Relaxed structures from a DFT study of interstitial H at the Σ5 (210)[001] symmetric tilt grain boundary in CsCl-type RuAl

They can include metastable forms and reference structures, such as a clean host or a free molecule. Learned potentials proposed many of the starting structures, and made any amorphous part.

A slab (Al102HRu102, net moment 1.5 μB), relaxed in r2SCAN with the first 36 atoms held:
205
Lattice="8.9491 0 0 0 13.3405 0 0 0 34.93" pbc="T T F"
Al 1.495 3.651 14.6
Al 4.478 3.651 14.6
Al 7.461 3.651 14.6
Ru 0.003 8.196 14.879
Ru 2.986 8.196 14.879
Ru 5.969 8.196 14.879
Ru 0.003 1.522 14.97
Ru 2.986 1.522 14.97
Ru 5.969 1.522 14.97
Al 1.495 12.817 15.51
Al 4.478 12.817 15.51
Al 7.461 12.817 15.51
Ru 1.495 6.225 15.707
Ru 4.478 6.225 15.707
Ru 7.461 6.225 15.707
Ru 0.003 10.901 16.637
Ru 2.986 10.901 16.637
Ru 5.969 10.901 16.637
Al 1.495 8.833 16.731
Al 4.478 8.833 16.731
Al 7.461 8.833 16.731
Al 1.495 2.046 16.805
Al 4.478 2.046 16.805
Al 7.461 2.046 16.805
Ru 0.003 4.036 16.999
Ru 2.986 4.036 16.999
Ru 5.969 4.036 16.999
Al 1.495 5.83 18.106
Al 4.478 5.83 18.106
Al 7.461 5.83 18.106
Al 1.495 12.474 18.094
Al 4.478 12.474 18.094
Al 7.461 12.474 18.094
Ru 0.003 7.904 18.471
Ru 2.986 7.904 18.471
Ru 5.969 7.904 18.471
Al 1.495 0.699 6.539
Al 4.478 0.699 6.539
Al 7.461 0.699 6.539
Al 1.495 7.336 6.501
Al 4.478 7.336 6.501
Al 7.461 7.336 6.501
Ru 0.003 5.449 7.019
Ru 2.986 5.449 7.019
Ru 5.969 5.449 7.019
Ru 0.003 12.149 7.021
Ru 2.986 12.149 7.021
Ru 5.969 12.149 7.021
Al 1.495 3.527 7.737
Al 4.478 3.527 7.737
Al 7.461 3.527 7.737
Al 1.495 10.204 7.706
Al 4.478 10.204 7.706
Al 7.461 10.204 7.706
Ru 0.003 1.567 8.327
Ru 2.986 1.567 8.327
Ru 5.969 1.567 8.327
Ru 0.003 8.225 8.272
Ru 2.986 8.225 8.272
Ru 5.969 8.225 8.272
Al 1.495 6.177 9.002
Al 4.478 6.177 9.002
Al 7.461 6.177 9.002
Al 1.495 12.86 9.025
Al 4.478 12.86 9.025
Al 7.461 12.86 9.025
Ru 0.003 4.186 9.703
Ru 2.986 4.186 9.703
Ru 5.969 4.186 9.703
Ru 0.003 10.868 9.674
Ru 2.986 10.868 9.674
Ru 5.969 10.868 9.674
Al 1.495 8.878 10.322
Al 4.478 8.878 10.322
Al 7.461 8.878 10.322
Al 1.495 2.233 10.421
Al 4.478 2.233 10.421
Al 7.461 2.233 10.421
Ru 0.004 0.225 11
Ru 2.986 0.225 11
Ru 5.97 0.225 11
Ru 0.004 6.862 10.974
Ru 2.987 6.862 10.974
Ru 5.97 6.862 10.974
Al 1.495 4.878 11.65
Al 4.478 4.878 11.65
Al 7.461 4.878 11.65
Al 1.495 11.549 11.64
Al 4.478 11.549 11.64
Al 7.461 11.549 11.64
Ru 0.004 9.56 12.336
Ru 2.986 9.561 12.336
Ru 5.97 9.561 12.336
Ru 0.004 2.963 12.469
Ru 2.987 2.963 12.469
Ru 5.97 2.963 12.469
Al 1.495 7.555 12.891
Al 4.478 7.555 12.891
Al 7.461 7.555 12.891
Al 1.495 0.892 12.957
Al 4.478 0.892 12.957
Al 7.461 0.892 12.957
Ru 0.003 12.207 13.645
Ru 2.986 12.207 13.645
Ru 5.969 12.207 13.645
Ru 0.004 5.592 13.73
Ru 2.986 5.592 13.73
Ru 5.97 5.592 13.73
Al 1.495 10.282 14.361
Al 4.478 10.282 14.361
Al 7.461 10.282 14.361
Ru 0.003 1.187 18.532
Ru 2.987 1.187 18.533
Ru 5.969 1.187 18.533
Al 1.495 3.24 19.197
Al 4.478 3.239 19.198
Al 7.461 3.239 19.197
Al 1.495 9.863 19.256
Al 4.478 9.863 19.256
Al 7.46 9.863 19.254
Ru 0.004 5.19 19.943
Ru 2.986 5.19 19.944
Ru 5.97 5.19 19.943
Ru 0.004 11.813 19.918
Ru 2.987 11.814 19.919
Ru 5.969 11.814 19.919
Al 1.495 0.504 20.575
Al 4.478 0.504 20.578
Al 7.461 0.504 20.575
Al 1.494 7.212 20.56
Al 4.478 7.212 20.559
Al 7.462 7.211 20.559
Ru 0.004 2.505 21.186
Ru 2.985 2.505 21.19
Ru 5.97 2.506 21.189
Ru 0.002 9.168 21.232
Ru 2.988 9.169 21.231
Ru 5.971 9.169 21.232
Al 1.491 4.487 21.915
Al 4.479 4.487 21.915
Al 7.464 4.487 21.915
Al 1.496 11.143 21.947
Al 4.479 11.145 21.947
Al 7.46 11.143 21.947
Ru 0.002 6.519 22.572
Ru 2.987 6.518 22.569
Ru 5.972 6.518 22.567
Ru 0.004 13.145 22.559
Ru 2.984 13.148 22.565
Ru 5.972 13.148 22.565
Al 1.488 1.826 23.185
Al 4.48 1.825 23.182
Al 7.466 1.826 23.184
Al 1.492 8.497 23.226
Al 4.483 8.495 23.231
Al 7.46 8.494 23.239
Ru 0.001 3.823 23.896
Ru 2.984 3.817 23.882
Ru 5.974 3.82 23.883
Ru 0.004 10.453 23.944
Ru 2.987 10.453 23.942
Ru 5.97 10.454 23.945
Al 1.495 5.835 24.496
Al 4.483 5.834 24.493
Al 7.457 5.84 24.504
Al 1.493 12.464 24.57
Al 4.479 12.466 24.568
Al 7.463 12.462 24.568
Ru 0.001 1.116 25.187
Ru 2.986 1.121 25.169
Ru 5.976 1.118 25.172
Ru 0.014 7.792 25.381
Ru 2.983 7.798 25.364
Ru 5.964 7.794 25.384
Al 1.488 3.059 25.837
Al 4.489 3.066 25.826
Al 7.459 3.07 25.844
Al 1.495 9.875 25.924
Al 4.478 9.87 25.925
Al 7.464 9.859 25.927
Ru 2.996 5.103 26.444
Ru 0.009 5.119 26.469
Ru 5.957 5.135 26.47
Ru 0.001 11.914 26.667
Ru 2.986 11.912 26.66
Ru 5.977 11.905 26.661
Al 1.496 0.584 27.192
Al 4.483 0.559 27.175
Al 7.459 0.586 27.198
Ru 1.527 7.077 27.342
Ru 4.416 7.084 27.337
Ru 7.494 7.082 27.353
Ru 3.011 2.547 27.842
Ru 5.947 2.549 27.853
Ru 0.004 2.591 27.907
Ru 0.022 9.118 27.89
Ru 2.978 9.139 27.895
Ru 5.965 9.097 27.882
Al 1.538 4.484 28.339
Al 7.426 4.489 28.346
Al 4.473 4.498 28.373
Al 4.486 11.05 28.423
Al 7.462 11.033 28.425
Al 1.49 11.068 28.432
H 8.945 3.504 29.342
